Relaxed structures from a DFT study of O on Se's site beside a vacancy of Se in the same plane in free-standing monolayer 2H-WSe2

They can include metastable forms and reference structures, such as a clean host or a free molecule. Learned potentials proposed many of the starting structures, and made any amorphous part.

A slab (OSe70W36, charge +2), relaxed in r2SCAN+rVV10:
107
Lattice="19.7951 0 0 -9.8975 17.143 0 0 0 19" pbc="T T F"
Se -0.016 1.888 7.634
Se -1.669 4.741 7.693
Se 3.305 1.914 7.901
Se 16.511 1.915 7.855
Se 1.628 4.774 7.863
Se 14.864 4.789 7.935
Se -3.317 7.59 7.926
Se 0.012 7.602 7.905
Se -8.268 16.177 7.915
Se 8.258 16.172 7.923
Se 6.595 1.917 7.989
Se 9.907 1.922 8.014
Se 13.214 1.909 7.977
Se 4.938 4.781 7.991
Se 8.247 4.766 8.032
Se 11.544 4.768 8.01
Se 3.303 7.599 7.995
Se 6.588 7.616 8.035
Se 9.894 7.622 8.037
Se 13.193 7.611 7.997
Se -4.952 10.474 7.987
Se -1.643 10.48 7.957
Se 1.654 10.468 7.991
Se 4.954 10.47 8.029
Se 8.246 10.463 8.035
Se 11.534 10.466 8.019
Se -6.601 13.321 7.987
Se -3.302 13.334 7.986
Se 0.014 13.342 7.998
Se 3.314 13.325 8.014
Se 6.597 13.327 8.009
Se 9.894 13.322 7.989
Se -4.936 16.194 7.957
Se -1.637 16.194 7.997
Se 1.657 16.197 8.004
Se 4.961 16.197 7.97
W -1.54 2.892 9.379
W -0.011 0.137 9.494
W 1.514 2.817 9.451
W -3.145 5.633 9.516
W -0.14 5.618 9.468
W 3.265 0.01 9.579
W 6.592 0.007 9.647
W 16.547 0.045 9.585
W 4.906 2.867 9.629
W 14.922 2.888 9.584
W 3.227 5.671 9.63
W -1.653 8.53 9.578
W 1.636 8.536 9.634
W -4.936 8.558 9.641
W -3.286 11.414 9.643
W -0.004 11.419 9.649
W -8.255 14.307 9.633
W -4.959 14.304 9.642
W 8.26 14.307 9.646
W 9.904 0.014 9.67
W 13.229 0.011 9.651
W 8.234 2.849 9.68
W 11.587 2.862 9.669
W 6.578 5.706 9.691
W 9.906 5.719 9.697
W 13.222 5.706 9.654
W 4.924 8.559 9.691
W 8.237 8.56 9.707
W 11.568 8.562 9.69
W 3.289 11.413 9.68
W 6.606 11.433 9.695
W 9.896 11.443 9.686
W 13.194 11.419 9.666
W -1.653 14.279 9.657
W 1.667 14.29 9.671
W 4.963 14.316 9.667
O -0.045 1.977 10.465
Se 3.145 1.93 11.213
Se 16.71 2.045 11.184
Se 1.405 4.636 11.194
Se 15.01 4.762 11.247
Se -3.232 7.504 11.238
Se -0.064 7.472 11.216
Se -8.321 16.295 11.234
Se 8.318 16.307 11.246
Se 6.542 1.907 11.32
Se 9.918 1.916 11.337
Se 13.294 1.931 11.297
Se 4.87 4.741 11.319
Se 11.59 4.756 11.345
Se 3.241 7.559 11.321
Se 13.242 7.597 11.334
Se -1.645 10.416 11.289
Se 1.619 10.433 11.323
Se -4.925 10.458 11.318
Se 11.554 10.482 11.348
Se -3.314 13.328 11.311
Se 0.002 13.326 11.322
Se 3.315 13.338 11.337
Se -6.608 13.357 11.312
Se 6.615 13.374 11.337
Se 9.906 13.379 11.327
Se -4.995 16.225 11.288
Se -1.658 16.192 11.322
Se 1.674 16.208 11.327
Se 5.02 16.255 11.302
Se 8.239 4.749 11.353
Se 6.568 7.605 11.366
Se 9.91 7.619 11.366
Se 4.938 10.474 11.355
Se 8.252 10.481 11.364

A slab (OSe70W36, charge +1, net moment 1 μB), relaxed in r2SCAN+rVV10:
107
Lattice="19.7951 0 0 -9.8975 17.143 0 0 0 19" pbc="T T F"
Se -0.017 1.889 7.639
Se -1.668 4.743 7.699
Se 3.303 1.917 7.902
Se 16.515 1.917 7.858
Se 1.628 4.773 7.869
Se 14.861 4.787 7.93
Se -3.314 7.592 7.922
Se 0.01 7.599 7.906
Se -8.265 16.178 7.916
Se 8.257 16.176 7.922
Se 6.596 1.917 7.989
Se 9.905 1.919 8.011
Se 13.213 1.914 7.976
Se 4.936 4.778 7.992
Se 8.245 4.768 8.028
Se 11.548 4.769 8.008
Se 3.301 7.601 7.996
Se 6.59 7.616 8.033
Se 9.891 7.619 8.033
Se 13.19 7.615 7.994
Se -4.954 10.471 7.985
Se -1.644 10.481 7.959
Se 1.656 10.466 7.992
Se 4.951 10.468 8.027
Se 8.243 10.465 8.031
Se 11.538 10.468 8.015
Se -6.603 13.325 7.984
Se -3.299 13.333 7.985
Se 0.012 13.339 7.996
Se 3.311 13.328 8.011
Se 6.6 13.327 8.007
Se 9.892 13.32 7.988
Se -4.939 16.191 7.956
Se -1.639 16.196 7.995
Se 1.659 16.197 8.002
Se 4.96 16.196 7.971
W -1.539 2.894 9.385
W -0.011 0.133 9.495
W 1.513 2.815 9.455
W -3.156 5.637 9.51
W -0.137 5.619 9.472
W 3.269 0.015 9.578
W 6.588 0.007 9.645
W 13.229 0.015 9.648
W 16.546 0.047 9.584
W 4.906 2.863 9.629
W 14.925 2.887 9.582
W 3.229 5.675 9.631
W 13.228 5.711 9.649
W -1.65 8.529 9.578
W 1.631 8.533 9.634
W -4.934 8.55 9.637
W -3.292 11.415 9.641
W -0.002 11.417 9.647
W -8.26 14.307 9.63
W -4.957 14.298 9.64
W 8.262 14.312 9.643
W 9.906 0.01 9.666
W 8.238 2.854 9.676
W 11.58 2.863 9.665
W 6.575 5.706 9.688
W 9.906 5.714 9.692
W 4.927 8.556 9.688
W 8.239 8.564 9.702
W 11.56 8.565 9.684
W 3.291 11.418 9.677
W 6.601 11.433 9.69
W 9.897 11.437 9.681
W 13.197 11.424 9.662
W -1.651 14.283 9.654
W 1.662 14.29 9.667
W 4.965 14.31 9.664
O -0.045 1.972 10.468
Se 3.147 1.93 11.215
Se 16.71 2.043 11.186
Se 1.412 4.637 11.195
Se 15.006 4.761 11.243
Se -3.231 7.504 11.236
Se -0.066 7.472 11.219
Se -8.317 16.293 11.231
Se 8.316 16.307 11.244
Se 6.547 1.906 11.314
Se 9.915 1.913 11.332
Se 13.291 1.935 11.292
Se 4.871 4.74 11.316
Se 8.238 4.752 11.349
Se 11.593 4.758 11.337
Se 3.242 7.563 11.32
Se 13.237 7.601 11.327
Se -1.648 10.418 11.284
Se 1.622 10.433 11.318
Se -4.928 10.453 11.312
Se 11.556 10.482 11.342
Se -3.31 13.328 11.307
Se 0 13.324 11.319
Se 3.313 13.342 11.332
Se -6.61 13.359 11.308
Se 6.618 13.373 11.331
Se 9.904 13.374 11.321
Se -4.996 16.221 11.285
Se -1.659 16.194 11.317
Se 1.676 16.207 11.322
Se 5.018 16.253 11.296
Se 6.573 7.605 11.361
Se 9.908 7.617 11.359
Se 4.937 10.472 11.35
Se 8.251 10.484 11.358

A slab (OSe70W36), relaxed in r2SCAN+rVV10:
107
Lattice="19.7951 0 0 -9.8975 17.143 0 0 0 19" pbc="T T F"
Se -0.018 1.89 7.643
Se -1.668 4.744 7.701
Se 3.302 1.92 7.903
Se 16.518 1.919 7.858
Se 1.63 4.773 7.873
Se 14.858 4.787 7.924
Se -3.314 7.596 7.916
Se 0.01 7.596 7.905
Se -8.263 16.178 7.917
Se 8.256 16.176 7.922
Se 6.598 1.918 7.991
Se 9.903 1.917 8.01
Se 13.21 1.917 7.976
Se 4.935 4.777 7.993
Se 8.242 4.77 8.026
Se 11.549 4.77 8.007
Se 3.3 7.604 7.997
Se 6.592 7.617 8.033
Se 9.889 7.617 8.031
Se 13.184 7.619 7.993
Se -4.956 10.469 7.985
Se -1.647 10.482 7.96
Se 1.658 10.466 7.993
Se 4.95 10.467 8.027
Se 8.241 10.467 8.03
Se 11.539 10.47 8.014
Se -6.604 13.327 7.983
Se -3.297 13.334 7.984
Se 0.01 13.337 7.995
Se 3.309 13.331 8.011
Se 6.601 13.327 8.007
Se 9.891 13.317 7.989
Se -4.94 16.189 7.957
Se -1.641 16.199 7.994
Se 1.66 16.198 8
Se 4.96 16.194 7.973
W -1.54 2.897 9.389
W -0.012 0.13 9.494
W 1.513 2.813 9.458
W -3.165 5.643 9.501
W -0.136 5.62 9.474
W 3.271 0.019 9.578
W 6.585 0.006 9.643
W 13.229 0.018 9.646
W 16.546 0.051 9.583
W 4.905 2.861 9.628
W 14.928 2.887 9.579
W 3.231 5.678 9.632
W 13.233 5.715 9.645
W -4.934 8.545 9.633
W -1.649 8.528 9.575
W 1.627 8.532 9.632
W -3.297 11.417 9.639
W -0.002 11.414 9.645
W -8.262 14.306 9.629
W -4.958 14.294 9.638
W 8.263 14.314 9.642
W 9.906 0.007 9.664
W 8.24 2.858 9.674
W 11.575 2.865 9.662
W 6.573 5.706 9.686
W 9.905 5.711 9.69
W 4.929 8.555 9.687
W 8.241 8.568 9.7
W 11.553 8.567 9.681
W -6.595 11.429 9.66
W 3.293 11.421 9.676
W 6.598 11.434 9.689
W 9.896 11.433 9.679
W -1.649 14.287 9.652
W 1.658 14.291 9.665
W 4.965 14.306 9.662
O -0.047 1.969 10.468
Se 3.147 1.931 11.216
Se 16.709 2.045 11.186
Se 1.417 4.639 11.194
Se 15.005 4.763 11.238
Se -3.23 7.504 11.232
Se -0.069 7.472 11.219
Se -8.316 16.293 11.228
Se 8.314 16.308 11.243
Se 6.55 1.907 11.31
Se 9.914 1.911 11.328
Se 13.289 1.94 11.287
Se 4.871 4.739 11.314
Se 8.237 4.754 11.347
Se 11.595 4.76 11.331
Se 3.241 7.567 11.317
Se 13.234 7.605 11.322
Se -1.651 10.419 11.28
Se 1.624 10.434 11.314
Se -4.93 10.45 11.307
Se 4.935 10.471 11.347
Se 11.559 10.483 11.339
Se -3.308 13.329 11.304
Se -0.002 13.322 11.315
Se 3.31 13.344 11.329
Se -6.611 13.361 11.306
Se 6.62 13.373 11.329
Se 9.903 13.371 11.317
Se -4.996 16.218 11.282
Se -1.661 16.196 11.315
Se 1.677 16.208 11.32
Se 5.016 16.252 11.292
Se 6.576 7.606 11.357
Se 9.907 7.615 11.356
Se 8.249 10.486 11.356

A slab (OSe70W36), relaxed in HSE06:
107
Lattice="19.7233 0 0 -9.8616 17.0809 0 0 0 19" pbc="T T F"
Se -0.02 1.884 7.653
Se -1.66 4.727 7.712
Se 3.289 1.912 7.904
Se 16.459 1.91 7.859
Se 1.625 4.757 7.873
Se 14.805 4.77 7.923
Se -3.302 7.566 7.916
Se 0.012 7.569 7.903
Se -8.234 16.121 7.92
Se 8.227 16.119 7.923
Se 6.574 1.911 7.988
Se 9.866 1.909 8.006
Se 13.161 1.909 7.973
Se 4.919 4.76 7.99
Se 8.213 4.753 8.023
Se 11.507 4.753 8.004
Se 3.289 7.577 7.994
Se 6.57 7.59 8.029
Se 9.854 7.59 8.028
Se 13.137 7.591 7.991
Se -4.938 10.43 7.983
Se -1.641 10.445 7.958
Se 1.653 10.429 7.99
Se 4.933 10.429 8.023
Se 8.212 10.43 8.027
Se 11.498 10.432 8.012
Se -6.581 13.279 7.982
Se -3.285 13.286 7.982
Se 0.01 13.289 7.992
Se 3.297 13.282 8.008
Se 6.578 13.279 8.004
Se 9.856 13.269 7.987
Se -4.923 16.13 7.957
Se -1.636 16.139 7.992
Se 1.654 16.138 7.997
Se 4.942 16.134 7.971
W -1.538 2.883 9.391
W -0.013 0.129 9.496
W 1.509 2.806 9.458
W -3.158 5.622 9.5
W -0.129 5.605 9.471
W 3.26 0.018 9.576
W 6.561 0.006 9.638
W 13.18 0.017 9.64
W 16.484 0.048 9.58
W 4.889 2.852 9.623
W 14.871 2.876 9.574
W 3.223 5.659 9.626
W 13.185 5.694 9.64
W -4.916 8.513 9.628
W -1.642 8.497 9.57
W 1.622 8.501 9.626
W -3.285 11.375 9.633
W -0.002 11.373 9.638
W -4.939 14.242 9.633
W -1.643 14.234 9.647
W 8.234 14.261 9.637
W 11.491 14.254 9.625
W 9.87 0.006 9.658
W 8.211 2.848 9.668
W 11.532 2.854 9.655
W 6.551 5.687 9.679
W 9.869 5.69 9.683
W 4.913 8.524 9.68
W 8.212 8.537 9.693
W 11.512 8.536 9.675
W -6.571 11.387 9.655
W 3.282 11.379 9.669
W 6.575 11.392 9.682
W 9.861 11.392 9.673
W 1.652 14.239 9.659
W 4.948 14.254 9.657
O -0.047 1.965 10.464
Se 3.14 1.925 11.209
Se 16.638 2.032 11.182
Se 1.422 4.628 11.188
Se 14.947 4.744 11.231
Se -0.067 7.449 11.212
Se -3.218 7.478 11.224
Se -8.284 16.231 11.223
Se 8.282 16.245 11.238
Se 6.527 1.901 11.301
Se 9.878 1.904 11.318
Se 13.238 1.931 11.277
Se 4.857 4.723 11.305
Se 8.208 4.737 11.336
Se 11.553 4.743 11.321
Se 3.232 7.542 11.308
Se 6.554 7.579 11.347
Se 9.871 7.587 11.346
Se 13.185 7.577 11.313
Se -4.912 10.412 11.298
Se -1.645 10.381 11.27
Se 1.619 10.396 11.304
Se 4.918 10.433 11.337
Se 8.219 10.447 11.346
Se 11.517 10.444 11.33
Se -6.587 13.311 11.298
Se -3.295 13.28 11.295
Se -0.002 13.274 11.306
Se 3.298 13.295 11.319
Se 6.596 13.323 11.32
Se 9.867 13.321 11.31
Se -1.654 16.137 11.305
Se 1.67 16.149 11.31
Se -4.976 16.158 11.275
Se 4.995 16.19 11.283

A slab (OSe70W36, charge -1, net moment 1 μB), relaxed in r2SCAN+rVV10:
107
Lattice="19.7951 0 0 -9.8975 17.143 0 0 0 19" pbc="T T F"
Se 0.029 1.858 7.621
Se -1.667 4.729 7.711
Se 3.307 1.923 7.918
Se 16.494 1.899 7.85
Se 1.608 4.774 7.915
Se -3.314 7.615 7.921
Se 0.008 7.608 7.918
Se -8.249 16.162 7.917
Se 8.252 16.162 7.919
Se 6.599 1.92 8.014
Se 9.904 1.918 8.034
Se 13.213 1.92 7.998
Se 4.927 4.774 8.018
Se 11.551 4.766 8.028
Se 14.869 4.786 7.951
Se 3.292 7.598 8.023
Se 13.187 7.614 8.01
Se -4.955 10.472 7.996
Se -1.646 10.499 7.966
Se 1.656 10.466 8.011
Se 4.944 10.46 8.047
Se 8.238 10.459 8.047
Se 11.54 10.463 8.028
Se -6.599 13.322 7.992
Se -3.295 13.342 7.996
Se 0.012 13.344 8.011
Se 3.306 13.329 8.028
Se 6.595 13.318 8.018
Se 9.892 13.307 7.997
Se -4.935 16.192 7.97
Se -1.639 16.204 8.013
Se 1.66 16.201 8.02
Se 4.952 16.188 7.985
Se 8.24 4.768 8.053
Se 6.587 7.611 8.058
Se 9.888 7.611 8.053
W -1.527 2.832 9.352
W -0.002 0.108 9.481
W 1.511 2.789 9.47
W -3.128 5.695 9.515
W -0.198 5.671 9.505
W 3.273 0.016 9.586
W 16.542 0.046 9.582
W 14.937 2.877 9.597
W -4.93 8.55 9.644
W -1.65 8.555 9.585
W -3.297 11.425 9.649
W -4.956 14.296 9.65
W 8.262 14.304 9.646
W 11.536 14.298 9.635
W 6.586 0.006 9.662
W 9.907 0.008 9.686
W 13.228 0.017 9.663
W 4.906 2.858 9.651
W 8.241 2.856 9.699
W 11.577 2.863 9.685
W 3.225 5.675 9.655
W 6.568 5.701 9.711
W 9.907 5.706 9.713
W 13.234 5.712 9.66
W 1.617 8.535 9.653
W 4.922 8.552 9.71
W 8.24 8.562 9.72
W 11.556 8.565 9.697
W -6.594 11.428 9.672
W -0.004 11.423 9.659
W 3.29 11.421 9.694
W 6.594 11.429 9.705
W 9.897 11.428 9.691
W -1.649 14.291 9.668
W 1.658 14.294 9.683
W 4.964 14.303 9.676
O -0.031 1.92 10.468
Se 3.145 1.925 11.232
Se 16.73 2.037 11.192
Se 1.382 4.641 11.197
Se 15.033 4.776 11.24
Se -8.317 16.284 11.231
Se 8.316 16.302 11.237
Se 6.55 1.904 11.333
Se 13.298 1.94 11.305
Se 4.864 4.734 11.34
Se -3.219 7.529 11.258
Se -0.09 7.498 11.255
Se 3.23 7.563 11.338
Se 13.24 7.603 11.334
Se -1.654 10.435 11.293
Se 1.619 10.438 11.331
Se -4.928 10.454 11.318
Se -3.31 13.333 11.317
Se -0.003 13.327 11.332
Se 3.31 13.346 11.346
Se -6.611 13.359 11.316
Se 6.621 13.371 11.339
Se 9.903 13.368 11.324
Se -5 16.217 11.295
Se -1.661 16.196 11.334
Se 1.68 16.209 11.339
Se 5.023 16.251 11.303
Se 9.917 1.91 11.352
Se 8.237 4.753 11.37
Se 11.603 4.759 11.354
Se 6.572 7.604 11.379
Se 9.91 7.613 11.374
Se 4.932 10.47 11.366
Se 8.249 10.484 11.37
Se 11.561 10.482 11.351

A slab (OSe70W36, charge -1, net moment 1 μB), relaxed in HSE06:
107
Lattice="19.7233 0 0 -9.8616 17.0809 0 0 0 19" pbc="T T F"
Se 0.031 1.853 7.629
Se -1.655 4.711 7.72
Se 16.428 1.888 7.847
Se 3.293 1.919 7.921
Se 1.605 4.758 7.917
Se -3.3 7.582 7.924
Se 0.012 7.588 7.914
Se -8.218 16.104 7.918
Se 8.223 16.103 7.919
Se 6.575 1.915 8.014
Se 9.868 1.913 8.033
Se 13.163 1.913 7.997
Se 4.911 4.759 8.018
Se 11.51 4.751 8.029
Se 14.819 4.771 7.954
Se 3.283 7.573 8.022
Se 13.14 7.586 8.012
Se -4.936 10.431 7.996
Se 1.652 10.43 8.01
Se 4.929 10.423 8.045
Se 8.21 10.421 8.047
Se 11.5 10.424 8.028
Se -1.639 10.464 7.965
Se -6.574 13.273 7.992
Se -3.283 13.294 7.995
Se 0.012 13.297 8.009
Se 3.294 13.28 8.026
Se 6.572 13.269 8.017
Se 9.857 13.258 7.995
Se -4.918 16.134 7.97
Se -1.634 16.146 8.012
Se 1.652 16.143 8.018
Se 4.932 16.127 7.983
Se 8.212 4.753 8.052
Se 6.565 7.584 8.057
Se 9.854 7.584 8.053
W -1.535 2.812 9.351
W -0.003 0.106 9.48
W 1.506 2.785 9.473
W -3.116 5.669 9.516
W -0.186 5.666 9.498
W 3.262 0.016 9.584
W 16.479 0.042 9.578
W 4.888 2.85 9.648
W 14.879 2.866 9.594
W -4.91 8.517 9.642
W -1.641 8.526 9.58
W 1.614 8.507 9.649
W -3.284 11.385 9.644
W -4.938 14.245 9.645
W 11.495 14.245 9.63
W 8.233 14.251 9.641
W 6.562 0.007 9.658
W 9.871 0.008 9.681
W 13.179 0.016 9.658
W 8.211 2.847 9.695
W 11.534 2.854 9.681
W 3.217 5.658 9.652
W 6.546 5.683 9.708
W 9.872 5.687 9.709
W 13.188 5.692 9.659
W 4.907 8.523 9.706
W 8.212 8.532 9.717
W 11.515 8.534 9.695
W -6.569 11.386 9.668
W -0.003 11.384 9.654
W 3.28 11.38 9.69
W 6.572 11.388 9.7
W 9.862 11.386 9.687
W -1.643 14.24 9.663
W 1.652 14.243 9.678
W 4.946 14.25 9.671
O -0.037 1.914 10.458
Se 3.135 1.92 11.226
Se 16.656 2.02 11.189
Se 1.385 4.635 11.19
Se 14.977 4.756 11.236
Se -8.286 16.222 11.224
Se 8.284 16.24 11.229
Se 6.526 1.898 11.325
Se 9.88 1.903 11.344
Se 13.247 1.932 11.297
Se 4.849 4.719 11.333
Se 11.561 4.742 11.347
Se -3.202 7.501 11.251
Se -0.088 7.479 11.25
Se 3.222 7.54 11.331
Se 13.194 7.576 11.33
Se -4.908 10.415 11.31
Se -1.647 10.398 11.284
Se 1.614 10.403 11.322
Se 11.52 10.444 11.344
Se -6.586 13.31 11.308
Se -3.297 13.285 11.308
Se -0.003 13.28 11.323
Se 3.298 13.298 11.337
Se 6.598 13.323 11.331
Se 9.868 13.319 11.316
Se -1.655 16.138 11.325
Se -4.981 16.158 11.288
Se 1.673 16.151 11.331
Se 5.003 16.189 11.294
Se 8.208 4.736 11.363
Se 6.55 7.578 11.371
Se 9.875 7.586 11.368
Se 4.916 10.434 11.358
Se 8.22 10.446 11.362

A slab (OSe70W36, charge -2), relaxed in r2SCAN+rVV10:
107
Lattice="19.7951 0 0 -9.8975 17.143 0 0 0 19" pbc="T T F"
Se 0.042 1.826 7.605
Se -1.669 4.73 7.695
Se 16.513 1.89 7.847
Se 3.313 1.922 7.91
Se 1.571 4.781 7.95
Se -3.313 7.635 7.932
Se 0.005 7.629 7.924
Se -8.243 16.145 7.912
Se 8.249 16.141 7.918
Se 6.602 1.922 8.025
Se 9.909 1.919 8.045
Se 13.223 1.921 8.004
Se 4.915 4.773 8.032
Se 11.551 4.762 8.037
Se 14.88 4.792 7.964
Se 3.28 7.593 8.045
Se 13.191 7.611 8.024
Se -4.953 10.475 8.005
Se -1.644 10.515 7.972
Se 1.655 10.469 8.029
Se 11.54 10.456 8.042
Se -6.596 13.316 8
Se -3.292 13.347 8.004
Se 3.307 13.329 8.045
Se 6.588 13.308 8.032
Se 9.89 13.296 8.005
Se 0.015 13.35 8.023
Se -4.932 16.191 7.974
Se -1.635 16.207 8.023
Se 1.663 16.203 8.031
Se 4.952 16.185 7.991
Se 8.237 4.767 8.068
Se 6.58 7.606 8.079
Se 9.888 7.606 8.071
Se 4.938 10.453 8.067
Se 8.233 10.451 8.066
W -1.502 2.824 9.32
W -0.002 0.089 9.469
W 1.505 2.745 9.459
W -3.093 5.724 9.526
W -0.284 5.733 9.533
W 3.274 0.017 9.584
W 16.54 0.044 9.582
W 14.955 2.865 9.597
W -1.644 8.584 9.597
W 11.537 14.29 9.638
W 6.586 0.006 9.67
W 9.91 0.01 9.697
W 13.233 0.018 9.672
W 4.903 2.853 9.66
W 8.244 2.855 9.711
W 11.584 2.861 9.695
W 3.213 5.668 9.667
W 6.562 5.694 9.727
W 9.908 5.698 9.727
W 13.231 5.706 9.668
W 1.605 8.541 9.671
W 4.914 8.547 9.73
W -4.928 8.559 9.655
W 8.239 8.556 9.738
W 11.559 8.559 9.712
W -6.592 11.426 9.682
W -3.296 11.435 9.659
W -0.006 11.432 9.674
W 3.287 11.423 9.713
W 6.59 11.423 9.722
W 9.896 11.422 9.704
W -4.956 14.298 9.656
W -1.647 14.297 9.679
W 1.66 14.299 9.697
W 4.965 14.306 9.69
W 8.259 14.291 9.653
O -0.03 1.88 10.464
Se 3.14 1.92 11.237
Se 16.772 2.056 11.186
Se 1.336 4.629 11.176
Se 15.052 4.777 11.234
Se -8.316 16.279 11.229
Se 8.315 16.295 11.232
Se 6.549 1.902 11.341
Se 13.316 1.943 11.31
Se -3.213 7.549 11.275
Se -0.105 7.528 11.298
Se 13.248 7.596 11.344
Se 1.614 10.444 11.349
Se -4.927 10.459 11.33
Se -1.657 10.452 11.309
Se -3.311 13.341 11.326
Se -0.002 13.336 11.345
Se -6.61 13.359 11.321
Se 9.904 13.364 11.331
Se -5.005 16.219 11.298
Se -1.661 16.201 11.343
Se 5.029 16.26 11.315
Se 9.923 1.911 11.363
Se 4.851 4.726 11.352
Se 8.234 4.748 11.384
Se 11.608 4.752 11.368
Se 3.215 7.553 11.353
Se 6.567 7.597 11.395
Se 9.912 7.606 11.388
Se 4.926 10.466 11.385
Se 8.248 10.479 11.384
Se 11.563 10.478 11.363
Se 3.312 13.351 11.36
Se 6.619 13.369 11.352
Se 1.686 16.216 11.35

A slab (OSe70W36, charge -2, net moment 2 μB), relaxed in r2SCAN+rVV10:
107
Lattice="19.7951 0 0 -9.8975 17.143 0 0 0 19" pbc="T T F"
Se 0.025 1.873 7.625
Se -1.664 4.755 7.733
Se 3.312 1.919 7.917
Se 16.5 1.913 7.86
Se 1.65 4.761 7.879
Se 14.825 4.768 7.914
Se -3.311 7.625 7.91
Se 0.012 7.631 7.899
Se -8.252 16.169 7.923
Se 8.254 16.176 7.932
Se 6.604 1.914 8.01
Se 9.9 1.912 8.03
Se 13.205 1.912 7.996
Se 4.94 4.772 8.01
Se 8.241 4.766 8.049
Se 11.539 4.763 8.023
Se 3.298 7.604 8.014
Se 9.886 7.615 8.049
Se 13.184 7.617 8.003
Se -4.953 10.476 7.995
Se -1.645 10.49 7.976
Se 1.658 10.475 8.012
Se 4.947 10.467 8.048
Se 11.539 10.469 8.029
Se -6.599 13.326 7.997
Se -3.293 13.341 7.999
Se 0.011 13.343 8.015
Se 3.307 13.335 8.035
Se 6.597 13.328 8.026
Se 9.891 13.316 8.002
Se -4.933 16.188 7.972
Se -1.639 16.199 8.017
Se 1.656 16.196 8.023
Se 4.954 16.196 7.991
Se 6.591 7.615 8.054
Se 8.238 10.466 8.05
W -1.521 2.854 9.373
W 0.002 0.127 9.488
W 1.519 2.799 9.465
W -3.227 5.661 9.488
W -0.099 5.664 9.473
W 3.279 0.015 9.587
W 16.537 0.062 9.59
W 4.917 2.855 9.646
W 14.918 2.885 9.592
W 3.235 5.671 9.641
W 13.227 5.706 9.649
W -4.93 8.55 9.634
W -1.643 8.537 9.583
W 1.62 8.537 9.643
W -8.258 14.301 9.639
W 6.587 0.005 9.663
W 9.906 0.006 9.688
W 13.22 0.015 9.666
W 8.241 2.853 9.696
W 11.568 2.858 9.681
W 6.574 5.704 9.706
W 9.902 5.709 9.708
W 4.927 8.554 9.705
W 8.241 8.565 9.718
W 11.553 8.566 9.692
W -6.594 11.429 9.673
W -3.296 11.428 9.652
W -0.005 11.426 9.662
W 3.292 11.425 9.697
W 6.595 11.435 9.708
W 9.897 11.434 9.694
W -4.954 14.296 9.653
W -1.648 14.288 9.673
W 1.654 14.294 9.689
W 4.964 14.31 9.683
W 8.264 14.312 9.653
O -0.02 1.931 10.48
Se 3.153 1.929 11.225
Se 16.721 2.058 11.198
Se 1.414 4.64 11.201
Se -3.235 7.501 11.235
Se -0.07 7.479 11.24
Se -8.314 16.29 11.233
Se 8.316 16.317 11.239
Se 6.552 1.903 11.332
Se 13.288 1.94 11.301
Se 4.869 4.735 11.33
Se 11.597 4.759 11.345
Se 14.998 4.766 11.253
Se 3.233 7.561 11.324
Se 13.241 7.601 11.322
Se -4.927 10.448 11.315
Se -1.654 10.42 11.288
Se 1.62 10.435 11.329
Se 11.561 10.481 11.349
Se -3.309 13.331 11.323
Se -0.004 13.324 11.339
Se 3.311 13.348 11.349
Se -6.609 13.359 11.318
Se 6.622 13.377 11.344
Se 9.904 13.373 11.328
Se -4.997 16.216 11.298
Se -1.662 16.195 11.336
Se 1.676 16.208 11.345
Se 5.02 16.26 11.308
Se 9.914 1.91 11.352
Se 8.236 4.752 11.365
Se 6.574 7.605 11.375
Se 9.91 7.615 11.37
Se 4.934 10.469 11.365
Se 8.249 10.486 11.37
